Relaxed structures: amorphous SiO2/HfO2 with an oxide layer of 75% W and 25% Cs

Each slab has the added oxide between SiO2 below and HfO2 above. Learned potentials melted, quenched and relaxed it. DFT then relaxed only its middle, for up to 12 steps.

A slab (Cs2Hf24O115Si24W6), relaxed in r2SCAN:
171
Lattice="10.5 0 0 0 10.5 0 0 0 31" pbc="T T F"
O 8.543 4.627 5.431
O 1.223 1.496 5.462
O 0.797 4.043 5.455
O 10.306 6.548 5.453
O 3.434 2.932 5.747
O 5.775 4.204 5.692
O 0.224 9.252 5.791
Si 10.056 5 5.936
Si 1.808 2.898 6.071
Si 1.114 0.074 6.244
Si 7.151 4.893 6.255
O 6.842 6.506 6.287
O 2.092 7.518 6.283
Si 0.482 7.724 6.335
O 2.669 10.062 6.297
Si 4.738 3.371 6.649
O 4.549 8.046 6.593
Si 3.081 8.616 6.931
Si 5.918 7.465 7.224
O 5.706 2.26 7.42
O 0.391 0.531 7.612
O 10.038 4.964 7.567
O 1.788 3.089 7.709
O 7.397 4.171 7.702
O 6.677 8.809 7.706
O 8.363 1.619 7.797
O 4.088 4.281 7.846
O 0.072 7.45 7.911
Si 7.131 2.637 8.187
Si 9.507 0.617 8.419
O 5.611 6.534 8.517
O 2.691 8.867 8.496
O 8.942 9.605 8.524
Si 2.647 4.184 8.581
O 1.87 5.605 8.571
Si 0.286 5.98 8.591
Si 7.537 9.067 9.052
O 6.986 2.602 9.794
O 4.392 10.231 9.807
O 9.938 1.092 9.862
Si 6.346 6.601 9.948
O 7.572 7.668 9.865
Si 2.908 9.572 9.941
O 2.859 3.824 10.133
O 10.21 5.806 10.092
O 6.906 10.14 10.08
O 1.994 0.24 10.574
O 7.005 5.286 10.573
O 5.145 6.995 10.925
Si 5.54 10.368 10.916
O 9.822 3.324 11.022
O 2.953 8.364 11.046
Si 9.729 1.734 11.293
Si 6.959 2.202 11.362
Si 10.195 4.841 11.406
O 5.642 1.306 11.626
Si 2.584 3.904 11.735
O 8.258 1.356 11.831
Si 4.291 7.985 11.847
O 1.205 4.772 12.025
Si 1.912 0.854 12.139
Si 7.343 4.997 12.136
O 5.248 9.285 12.096
O 2.537 2.373 12.197
O 0.289 1.144 12.33
O 6.956 3.456 12.358
O 8.938 5.337 12.36
O 3.825 4.651 12.504
O 6.294 5.767 13.115
O 4.059 7.186 13.235
O 2.438 10.383 13.236
Si 4.678 5.678 13.42
Cs 0.033 9.723 14.722
O 1.21 3.211 14.98
O 4.55 5.321 15.001
Cs 4.429 9.734 15.121
O 1.393 5.843 15.557
O 6.734 1.023 16.114
W 1.321 4.298 16.282
O 6.941 4.331 16.425
O 6.444 7.065 16.393
W 5.687 5.517 16.523
O 3.122 3.867 16.872
O 10.338 1.271 17.048
O 10.04 4.03 17.014
O 9.67 7.659 17.029
O 2.863 1.108 17.092
W 6.69 0.987 17.817
W 3.319 2.434 18.063
O 5.126 2.388 18.117
W 9.942 2.528 18.121
O 4.961 5.415 18.203
O 5.332 10.33 18.203
O 8.058 10.367 18.247
O 8.138 2.458 18.263
O 1.127 6.039 18.349
O 1.326 8.95 18.274
W 0.141 7.594 18.417
O 1.386 3.124 18.47
O 3.054 1.184 19.771
O 10.212 1.247 19.797
O 3.34 3.717 19.826
O 9.617 6.636 19.817
O 10.018 3.923 19.921
O 10.065 9.039 19.897
Hf 1.589 4.845 20.048
O 6.646 1.087 20.082
O 6.678 3.842 20.077
O 3.163 6.205 20.148
O 6.712 6.319 20.091
O 3.203 9.128 20.075
O 6.662 9.057 20.128
Hf 1.452 10.127 20.144
Hf 4.994 5.059 20.214
Hf 4.954 10.142 20.271
Hf 8.326 10.178 20.306
Hf 8.302 4.99 20.417
Hf 3.188 2.338 21.518
Hf 10.162 2.395 21.531
Hf 3.157 7.616 21.536
Hf 6.63 2.442 21.56
O 1.449 3.44 21.59
Hf 6.635 7.626 21.584
Hf 10.091 7.608 21.599
O 1.344 8.706 21.634
O 4.864 3.486 21.771
O 8.422 3.49 21.845
O 1.192 6.123 21.811
O 4.888 8.706 21.808
O 8.42 8.739 21.842
O 1.383 0.887 21.89
O 4.807 0.922 21.919
O 8.494 0.951 21.927
O 4.932 6.204 21.99
O 8.437 6.167 22.047
O 3.133 2.045 23.638
O 6.638 2.045 23.638
O 10.127 2.049 23.643
O 3.143 7.3 23.643
O 6.637 7.298 23.647
O 10.136 7.301 23.652
O 3.137 4.772 23.829
O 6.636 4.77 23.838
O 10.134 4.774 23.841
O 3.133 10.02 23.837
O 6.636 10.017 23.839
O 10.132 10.02 23.844
Hf 1.383 0.637 24.126
Hf 4.885 0.634 24.12
Hf 8.383 0.637 24.127
Hf 1.387 5.89 24.128
Hf 4.887 5.889 24.126
Hf 8.384 5.89 24.133
Hf 3.135 3.302 25.22
Hf 6.634 3.297 25.224
Hf 10.133 3.302 25.228
Hf 3.136 8.551 25.23
Hf 6.634 8.55 25.234
Hf 10.134 8.553 25.237
O 1.383 2.01 25.594
O 4.886 2.006 25.59
O 8.38 2.007 25.601
O 1.388 4.45 25.649
O 1.393 7.259 25.602
O 4.886 7.256 25.603
O 8.384 7.258 25.609
O 4.882 4.448 25.65
O 8.382 4.449 25.657
O 1.384 9.702 25.658
O 4.884 9.7 25.654
O 8.382 9.701 25.662

A slab (Cs2Hf24O115Si24W6), relaxed in r2SCAN:
171
Lattice="10.5 0 0 0 10.5 0 0 0 31" pbc="T T F"
O 5.078 5.465 5.413
O 4.267 8.167 5.359
O 4.216 2.88 5.488
O 3.462 0.288 5.602
O 9.48 2.924 5.8
O 1.594 2.156 5.882
O 6.843 3.628 5.852
Si 5.203 6.975 6.039
O 1.657 8.867 5.998
Si 5.261 3.991 6.113
O 6.788 7.422 6.141
Si 3.259 9.254 6.11
O 10.28 0.239 6.235
Si 3.172 1.799 6.159
O 8.656 5.58 6.322
Si 0.085 1.847 6.431
Si 8.335 3.964 6.426
O 9.494 8.159 6.371
Si 0.212 9.227 6.722
Si 8.275 7.118 6.803
O 4.516 6.729 7.478
O 4.916 3.97 7.725
O 3.715 9.208 7.68
O 3.427 1.845 7.77
O 0.013 2.103 8.032
O 8.313 3.641 8.007
O 0.502 9.185 8.34
O 8.092 7.309 8.423
Si 3.869 7.798 8.478
Si 4.4 2.756 8.698
Si 9.313 2.744 8.901
O 2.362 7.375 8.906
O 5.733 1.923 9.093
Si 1.01 8.104 9.465
O 8.4 1.573 9.55
O 10.343 6.993 9.588
O 4.869 7.985 9.729
O 10.105 3.747 9.836
Si 8.753 7.031 9.869
O 3.649 3.327 10.026
Si 6.933 1.889 10.184
O 8.232 5.677 10.59
O 8.436 8.264 10.883
O 7.181 3.294 10.957
O 1.268 8.722 10.97
O 1.2 5.362 11.079
O 6.539 0.711 11.178
Si 0.342 3.997 11.22
Si 4.78 7.798 11.325
O 1.47 2.867 11.525
Si 3.069 3.239 11.551
O 3.376 7.075 11.586
Si 8.05 4.464 11.661
O 5.937 6.863 11.915
O 4.962 9.253 12.015
Si 2.313 5.98 12.095
O 9.549 4.051 12.226
O 3.942 2.118 12.319
O 3.197 4.64 12.418
Si 6.142 10.291 12.411
Si 8.559 8.485 12.491
Si 1.074 8.469 12.597
O 10.048 8.893 12.918
O 7.505 9.616 12.948
O 7.158 4.851 12.962
O 1.358 6.91 13.03
Si 6.709 6.391 13.257
O 8.163 7.146 13.294
O 5.6 0.676 13.644
O 2.013 9.338 13.589
W 4.003 1.572 14.157
O 2.197 2.238 14.163
O 5.957 6.605 14.624
O 3.809 7.975 15.017
Si 2.7 9.166 15.078
O 3.508 0.122 15.186
O 4.742 2.691 15.188
O 1.135 4.788 15.202
O 10.014 2.519 15.36
W 1.158 3.082 15.457
Cs 8.508 5.166 15.819
Cs 7.546 1.167 16.064
W 4.837 6.933 16.276
O 4.419 5.293 16.398
O 1.772 9 16.352
O 1.936 2.606 17.008
O 8.689 9.049 17.006
O 6.477 7.263 17.159
O 3.842 7.571 17.651
O 7.02 3.43 18.038
O 10.336 4.433 18.019
O 6.449 9.867 18.098
O 3.642 10.284 18.13
O 0.985 6.935 18.198
W 7.608 8.447 18.198
Hf 2.159 8.735 18.343
O 8.73 6.778 18.5
Hf 2.625 1.495 18.574
O 4.325 2.964 18.583
O 1.074 10.492 18.716
W 10.267 5.873 18.98
W 5.895 3.316 19.34
O 6.323 1.454 19.718
Hf 5.127 10.151 19.707
O 8.56 9.016 19.814
O 6.089 5.173 19.895
O 6.195 8.141 19.865
O 1.4 2.296 19.961
O 3.481 5.261 20.13
O 3.604 8.567 20.131
O 8.871 4.829 20.207
O 3.699 1.093 20.254
O 9.171 1.513 20.274
O 0.934 8.444 20.276
Hf 10.238 10.18 20.305
O 0.745 5.3 20.504
Hf 4.734 6.722 20.497
Hf 10.17 3.297 20.727
O 6.475 3.235 21.293
O 6.273 10.203 21.504
Hf 7.502 1.404 21.551
Hf 7.47 5.105 21.643
Hf 2.414 1.625 21.747
Hf 2.382 4.872 21.702
Hf 7.455 8.454 21.663
O 1.034 0.026 21.76
Hf 2.304 8.782 21.75
O 6.108 6.721 21.973
O 3.265 6.841 22.128
O 8.669 6.834 22.109
O 8.788 10.153 22.109
O 8.763 3.241 22.211
O 1.013 3.289 22.165
O 3.57 3.292 22.176
O 3.492 10.277 22.274
O 2.317 1.534 23.822
O 7.567 1.531 23.823
O 2.317 5.031 23.824
O 7.565 5.033 23.824
O 2.317 8.533 23.821
O 7.568 8.528 23.822
O 4.845 1.533 24.023
O 10.097 1.53 24.022
O 4.845 5.035 24.022
O 10.095 5.027 24.023
O 4.846 8.533 24.02
O 10.096 8.53 24.02
Hf 3.735 3.284 24.307
Hf 8.984 3.278 24.308
Hf 3.734 6.784 24.307
Hf 8.985 6.779 24.307
Hf 3.735 10.282 24.307
Hf 8.986 10.281 24.307
Hf 1.073 1.528 25.41
Hf 6.32 1.531 25.409
Hf 1.071 5.027 25.41
Hf 6.32 5.033 25.41
Hf 1.07 8.529 25.408
Hf 6.322 8.531 25.409
O 2.369 3.28 25.78
O 5.175 3.285 25.835
O 7.615 3.28 25.779
O 10.427 3.278 25.835
O 2.369 6.782 25.781
O 5.178 6.785 25.834
O 7.619 6.784 25.781
O 10.428 6.779 25.832
O 2.369 10.28 25.78
O 5.177 10.281 25.834
O 7.617 10.284 25.779
O 10.427 10.279 25.834

A slab (Cs2Hf24O115Si24W6), relaxed in r2SCAN:
171
Lattice="10.5 0 0 0 10.5 0 0 0 31" pbc="T T F"
O 6.141 0.869 5.41
O 4.824 8.987 5.531
O 6.362 3.542 5.636
O 5.346 5.989 5.588
O 8.602 1.873 5.697
O 3.577 0.885 6.03
Si 7.016 2.098 6.037
Si 4.957 0.007 6.138
O 0.947 1.643 6.171
O 10.083 3.88 6.16
O 9.335 6.486 6.221
Si 5.143 7.518 6.198
O 1.465 5.712 6.264
Si 9.977 2.309 6.505
Si 5.979 4.816 6.566
Si 10.425 5.354 6.716
O 6.708 7.78 6.678
O 1.809 9.721 6.822
Si 2.174 0.802 6.851
Si 7.979 6.825 7.096
O 3.753 7.246 7.061
O 7.331 5.355 7.285
Si 2.366 6.455 7.415
O 6.782 2.084 7.649
O 5.356 10.391 7.735
O 5.014 4.557 7.847
O 1.222 7.476 7.96
O 9.706 1.882 8.052
Si 1.21 9.049 8.17
O 10.347 5.186 8.331
O 2.41 1.189 8.447
O 8.545 7.534 8.416
O 10.334 9.829 8.445
Si 6.513 0.741 8.507
O 2.702 5.34 8.542
O 7.905 10.429 8.525
Si 9.359 0.531 8.886
Si 4.13 4.897 9.163
O 2.141 9.312 9.471
Si 2.599 0.326 9.792
Si 10.368 5.558 9.931
O 6.25 1.213 10.012
Si 8.266 7.384 10.043
O 4.045 3.548 10.073
O 4.533 6.104 10.143
O 8.793 5.857 10.363
O 0.597 6.97 10.43
O 4.003 0.165 10.491
O 9.503 0.857 10.464
O 6.806 7.736 10.648
O 0.449 4.242 10.719
O 1.639 1.129 10.774
O 9.135 8.416 10.947
Si 5.313 0.715 11.22
Si 0.254 0.774 11.491
Si 0.099 8.123 11.569
Si 4.08 3.369 11.701
Si 4.171 6.177 11.741
O 0.487 9.707 11.952
O 5.971 9.969 11.991
O 4.947 2.042 12.101
Si 0.972 3.559 12.117
O 2.6 6.172 12.1
Si 6.216 8.344 12.069
O 2.555 3.212 12.198
O 4.805 7.557 12.21
O 4.751 4.731 12.312
O 0.157 2.137 12.45
O 0.367 7.308 12.937
O 0.719 4.696 13.259
Si 1.492 6.168 13.317
O 6.995 8.081 13.45
Cs 7.954 4.136 13.97
O 2.177 6.429 14.711
O 4.274 8.079 14.839
O 8.701 1.074 14.884
Hf 6.158 8.538 15.243
O 6.08 0.045 15.537
O 5.218 4.311 15.461
O 1.267 8.765 15.575
Cs 1.077 1.248 15.694
W 2.741 7.929 15.925
W 7.766 0.556 16.234
O 9.818 3.746 16.336
O 8.118 9.224 16.265
O 6.884 2.385 16.535
O 6.511 7.272 16.657
O 3.472 9.439 16.826
W 5.427 3.369 16.878
O 4.034 2.196 16.961
O 2.72 6.82 17.326
O 8.786 0.929 17.71
O 9.341 6.176 17.67
W 10.191 4.552 17.824
Hf 8.073 7.71 17.845
O 1.478 4.631 17.855
Hf 3.897 0.403 18.044
O 5.841 4.516 18.212
O 5.811 10.453 18.394
O 1.888 0.459 18.663
O 8.962 9.098 18.856
O 9.65 3.438 19.105
Hf 2.262 6.071 19.245
O 7.038 7.097 19.51
O 1.417 7.848 19.472
Hf 9.056 0.434 19.713
O 4.34 1.878 19.665
O 4.093 7.135 19.652
O 7.32 1.985 19.857
O 3.72 4.684 19.913
Hf 5.485 5.714 19.926
O 3.675 9.97 20.011
O 0.465 5.47 20.175
O 0.411 1.672 20.329
Hf 5.701 0.329 20.358
W 1.709 0.232 20.473
O 0.021 9.833 20.698
O 7.602 10.018 20.747
Hf 0.171 3.621 21.074
Hf 3.873 3.068 21.194
O 5.903 4.07 21.179
Hf 0.504 7.765 21.201
Hf 7.287 8.093 21.325
Hf 3.758 8.256 21.308
W 7.417 2.9 21.432
O 8.599 4.241 21.419
O 2.019 3.715 21.512
O 5.505 9.236 21.596
O 2.555 1.307 21.673
O 5.671 6.734 21.747
O 9.079 7.224 21.726
O 2.035 9.282 21.714
O 8.83 1.644 21.794
O 2.234 6.773 21.778
O 5.718 1.708 21.881
O 0.36 2.784 23.44
O 3.854 2.787 23.439
O 7.362 2.784 23.437
O 0.359 8.034 23.435
O 3.854 8.036 23.435
O 7.362 8.034 23.433
O 0.363 0.257 23.63
O 3.862 0.261 23.629
O 7.363 0.259 23.631
O 0.364 5.506 23.631
O 3.861 5.51 23.63
O 7.364 5.508 23.625
Hf 2.111 1.378 23.923
Hf 5.613 1.376 23.921
Hf 9.114 1.375 23.923
Hf 2.112 6.627 23.922
Hf 5.614 6.626 23.916
Hf 9.114 6.625 23.918
Hf 0.363 4.04 25.024
Hf 3.862 4.043 25.022
Hf 7.364 4.042 25.018
Hf 0.362 9.289 25.02
Hf 3.861 9.293 25.02
Hf 7.363 9.288 25.018
O 9.113 2.748 25.393
O 2.111 2.751 25.395
O 5.611 2.751 25.389
O 5.615 5.192 25.445
O 9.111 5.191 25.447
O 2.11 8 25.391
O 5.612 8 25.384
O 9.111 7.997 25.388
O 2.113 10.442 25.449
O 5.612 10.44 25.448
O 9.113 10.439 25.45
O 2.115 5.193 25.451

A slab (Cs2Hf24O115Si24W6), relaxed in r2SCAN:
171
Lattice="10.5 0 0 0 10.5 0 0 0 31" pbc="T T F"
O 1.266 4.502 5.434
O 0.423 7.21 5.543
O 9.204 5.132 5.611
O 2.024 1.841 5.76
O 6.231 4.824 5.799
O 1.295 9.807 5.827
O 7.524 7.031 5.868
O 6.347 9.361 5.949
Si 0.225 5.643 5.999
O 9.134 9.117 5.982
O 3.734 3.728 6.143
Si 7.704 5.474 6.205
Si 2.143 3.384 6.263
Si 0.193 8.676 6.267
Si 7.675 8.526 6.429
O 3.873 10.435 6.351
Si 2.305 0.413 6.493
Si 4.957 4.532 6.827
Si 5.14 9.681 7.024
O 4.251 5.845 7.466
O 0.579 5.734 7.592
O 1.551 3.405 7.805
O 7.866 5.01 7.754
O 4.654 8.32 7.763
O 0.396 8.59 7.859
O 5.615 3.677 8.044
O 2.048 0.667 8.077
O 7.579 8.41 8.055
O 5.914 10.472 8.226
O 7.849 2.363 8.493
Si 7.139 3.821 8.573
Si 4.088 7.032 8.553
Si 1.022 4.642 8.717
O 2.556 7.418 8.904
Si 7.001 9.549 9.049
Si 1.189 8.236 9.207
O 8.332 10.462 9.396
Si 2.062 0.52 9.715
O 10.227 4.813 9.707
O 2.244 4.924 9.74
Si 8.297 1.544 9.814
O 4.844 6.545 9.906
O 1.85 9.452 9.997
O 7.24 4.23 10.121
O 0.062 7.495 10.108
O 9.555 2.417 10.325
O 6.251 8.925 10.328
O 3.334 1.266 10.399
O 0.892 0.976 10.735
Si 10.144 6.073 10.755
O 7.246 1.494 11.023
O 8.638 6.128 11.339
Si 0.248 2.267 11.428
Si 2.05 4.857 11.373
Si 7.563 4.892 11.543
Si 4.833 6.206 11.499
O 1.437 3.365 11.612
Si 5.491 9.067 11.766
O 4.105 9.869 11.807
O 3.469 5.425 11.908
O 0.822 5.824 11.858
Si 3.788 0.962 11.96
O 6.106 5.367 12.033
O 5.159 1.733 12.332
O 5.075 7.604 12.296
Si 6.619 1.072 12.442
O 8.226 3.946 12.649
O 6.546 9.944 12.642
O 10.007 2.023 12.836
Cs 9.806 9.223 13.143
O 2.82 1.282 13.196
O 7.531 1.604 13.625
Si 8.712 2.717 13.606
O 3.152 3.884 14.124
W 3.044 2.353 14.882
O 9.054 3.053 15.097
O 1.343 1.819 15.269
O 4.656 1.644 15.386
Cs 5.244 6.322 15.493
O 0.226 8.079 15.605
O 9.686 10.446 15.804
O 5.045 9.322 16.274
Hf 10.204 1.947 16.366
O 5.953 3.73 16.47
O 2.052 5.696 16.645
O 3.164 3.148 16.731
W 0.256 9.298 16.828
O 2.134 9.48 16.761
W 5.317 2.32 17.222
O 0.462 3.518 17.247
W 3.844 9.29 17.501
O 6.857 1.469 17.688
O 3.984 0.747 17.812
W 2.022 4.408 17.76
O 3.943 7.475 17.799
O 0.28 0.751 17.851
O 7.208 6.94 17.898
O 10.271 8.34 18.26
O 4.934 2.923 18.887
O 3.227 4.991 19.065
O 0.863 5.052 19.241
O 1.966 2.674 19.372
O 4.087 9.268 19.398
O 9.031 2.654 19.506
O 5.662 5.447 19.549
O 8.773 5.399 19.493
O 8.958 0.116 19.596
W 7.236 6.516 19.559
Hf 7.407 1.373 19.733
O 1.887 0.119 19.778
Hf 3.563 1.349 19.827
Hf 0.252 1.446 19.833
O 1.996 7.468 19.833
Hf 0.037 6.822 19.898
Hf 3.961 6.917 19.866
O 5.529 0.714 20.002
O 8.555 7.732 20.281
O 6.015 7.823 20.278
Hf 1.965 4.168 20.923
O 7.073 2.915 21.059
Hf 5.395 4.113 21.117
Hf 8.97 4.056 21.059
O 3.719 2.943 21.204
Hf 2.078 9.155 21.159
Hf 9.088 9.45 21.202
Hf 5.33 9.542 21.151
O 0.292 3.011 21.276
O 0.244 8.265 21.354
O 0.116 5.548 21.545
O 3.723 5.499 21.51
O 3.633 0.22 21.624
O 0.107 0.315 21.594
O 7.217 5.435 21.559
O 3.787 8.138 21.564
O 7.26 10.449 21.554
O 1.943 4.321 23.227
O 5.447 4.313 23.231
O 8.943 4.316 23.228
O 1.938 9.567 23.227
O 5.444 9.564 23.233
O 8.935 9.567 23.231
O 1.943 1.591 23.429
O 5.444 1.588 23.436
O 8.941 1.592 23.431
O 1.941 6.844 23.413
O 5.44 6.838 23.421
O 8.938 6.841 23.417
Hf 0.19 0.477 23.717
Hf 3.691 0.477 23.723
Hf 7.192 0.474 23.724
Hf 0.19 5.726 23.706
Hf 3.689 5.724 23.711
Hf 7.19 5.722 23.711
Hf 1.944 3.063 24.813
Hf 5.445 3.059 24.818
Hf 8.945 3.062 24.815
Hf 1.939 8.308 24.807
Hf 5.441 8.305 24.811
Hf 8.939 8.306 24.81
O 0.194 1.911 25.244
O 3.693 1.911 25.25
O 7.195 4.35 25.186
O 0.192 4.352 25.179
O 3.69 4.351 25.183
O 0.191 7.156 25.233
O 3.688 7.156 25.237
O 7.19 7.154 25.238
O 0.186 9.597 25.182
O 3.686 9.595 25.185
O 7.189 9.594 25.191
O 7.195 1.909 25.252

A slab (Cs2Hf24O115Si24W6), relaxed in r2SCAN:
171
Lattice="10.5 0 0 0 10.5 0 0 0 31" pbc="T T F"
O 4.432 2.27 5.335
O 1.666 3.479 5.452
O 6.175 0.134 5.62
O 9.395 3.806 5.679
O 7.003 2.709 5.753
O 8.606 9.774 6.004
Si 5.783 1.675 6.062
Si 3.135 2.977 6.068
O 7.207 5.324 6.295
O 6.801 7.912 6.277
O 0.163 8.031 6.327
Si 0.353 3.848 6.403
Si 7.929 3.869 6.405
Si 7.053 9.508 6.446
O 0.58 0.2 6.56
O 3.737 4.37 6.633
Si 10.016 9.482 6.743
O 2.503 6.864 6.779
O 0.433 5.36 7.02
O 2.725 1.775 7.073
Si 6.63 6.561 7.182
Si 0.928 6.899 7.233
Si 3.577 5.791 7.379
O 0.365 2.667 7.55
O 5.041 6.431 7.47
Si 1.262 1.297 7.563
O 5.627 1.62 7.696
O 8.175 3.65 7.992
O 6.676 9.743 8.019
O 9.646 9.429 8.311
O 7.392 6.573 8.626
Si 6.426 0.661 8.754
O 2.892 5.455 8.81
O 0.65 7.372 8.788
O 1.536 0.612 8.992
O 7.923 1.244 9.017
Si 8.079 2.82 9.333
Si 10.282 8.529 9.512
O 5.634 0.394 10.094
O 6.717 3.325 10.108
O 9.417 3.046 10.221
Si 7.899 6.696 10.192
O 9.009 7.892 10.314
Si 3.045 5.564 10.358
O 4.638 5.601 10.536
O 0.753 9.328 10.549
Si 1.667 0.211 10.575
O 8.586 5.377 10.847
O 3.222 0.33 11.011
O 2.289 4.295 11.021
O 2.486 6.903 11.118
O 6.678 7.026 11.241
Si 4.811 0.554 11.503
Si 9.109 3.983 11.52
Si 6.397 3.255 11.723
O 0.918 1.02 11.807
Si 5.483 6.082 11.819
O 5.26 2.131 11.95
O 7.948 3.073 12.278
O 10.47 4.272 12.344
O 5.969 4.666 12.422
Si 1.59 4.263 12.482
O 5.26 10.078 12.627
Si 2.825 6.919 12.713
Cs 8.181 10.162 12.706
O 4.46 6.854 12.852
O 2.022 2.93 13.248
Si 1.297 1.493 13.322
O 2.142 5.554 13.303
O 2.12 8.165 13.468
O 10.232 7.068 13.979
O 8.436 4.801 14.085
O 10.364 1.601 14.209
O 2.068 0.593 14.41
Si 0.857 8.136 14.506
O 0.063 9.481 14.823
W 9.6 5.626 15.012
Cs 4.58 9.553 15.308
O 0.385 4.547 15.608
W 0.471 0.72 15.773
O 1.461 7.577 15.921
O 7.033 0.481 16.297
O 8.688 6.177 16.427
O 1.192 2.136 16.597
O 9.543 0.592 16.819
O 8.417 3.018 16.988
O 1.6 10.048 16.965
O 2.917 4.995 17.183
Hf 1.315 3.947 17.526
O 6.285 4.904 17.482
W 7.694 1.458 17.553
W 1.45 8.382 17.634
Hf 8.231 4.863 18.043
O 10.334 7.718 18.041
O 6.174 2.221 18.13
O 3.041 7.728 18.097
Hf 4.545 4.472 18.15
O 10.223 4.796 18.23
O 3.404 2.568 18.278
O 6.481 7.573 18.465
O 7.982 0.881 19.417
O 1.688 3.655 19.619
O 4.351 5.865 19.644
O 1.371 8.877 19.614
O 7.949 3.672 19.684
O 1.744 1.049 19.77
O 8.337 6.245 19.799
O 8.383 8.746 19.873
O 4.858 3.489 19.978
O 4.716 1.017 20.055
W 3.025 2.285 20.057
O 1.341 6.344 20.064
W 6.806 7.729 20.136
Hf 3.084 7.492 20.216
Hf 10.13 7.525 20.155
O 4.954 8.412 20.221
Hf 6.507 2.326 20.264
Hf 8.479 10.326 21.316
Hf 1.237 4.785 21.371
Hf 8.399 4.792 21.39
Hf 4.795 4.91 21.436
Hf 4.797 10.088 21.444
Hf 1.31 10.304 21.362
O 10.069 3.792 21.51
O 10.178 9.019 21.515
O 3.04 3.618 21.571
O 6.461 6.394 21.556
O 2.993 9.057 21.578
O 6.724 9.135 21.552
O 10.099 0.984 21.818
O 6.734 1.075 21.836
O 6.575 3.798 21.773
O 9.99 6.311 21.826
O 3.056 1.091 21.858
O 3.19 6.276 21.887
O 1.345 5.176 23.495
O 4.844 5.178 23.493
O 8.354 5.177 23.495
O 1.347 10.426 23.494
O 4.848 10.43 23.494
O 8.354 10.426 23.495
O 1.346 2.454 23.69
O 4.843 2.457 23.687
O 8.344 2.454 23.692
O 1.343 7.704 23.694
O 4.842 7.705 23.69
O 8.34 7.703 23.693
Hf 3.094 1.342 23.977
Hf 6.592 1.344 23.979
Hf 10.095 1.341 23.978
Hf 3.092 6.593 23.979
Hf 6.591 6.593 23.981
Hf 10.092 6.591 23.981
Hf 1.346 3.927 25.079
Hf 4.843 3.928 25.078
Hf 8.347 3.928 25.079
Hf 1.343 9.178 25.08
Hf 4.843 9.179 25.079
Hf 8.344 9.177 25.079
O 6.594 5.222 25.45
O 6.595 10.473 25.449
O 3.095 2.782 25.504
O 6.591 2.783 25.503
O 10.095 2.781 25.502
O 3.093 5.224 25.452
O 10.096 5.222 25.454
O 3.094 8.033 25.505
O 6.589 8.031 25.507
O 10.091 8.031 25.504
O 3.093 10.473 25.45
O 10.095 10.471 25.452
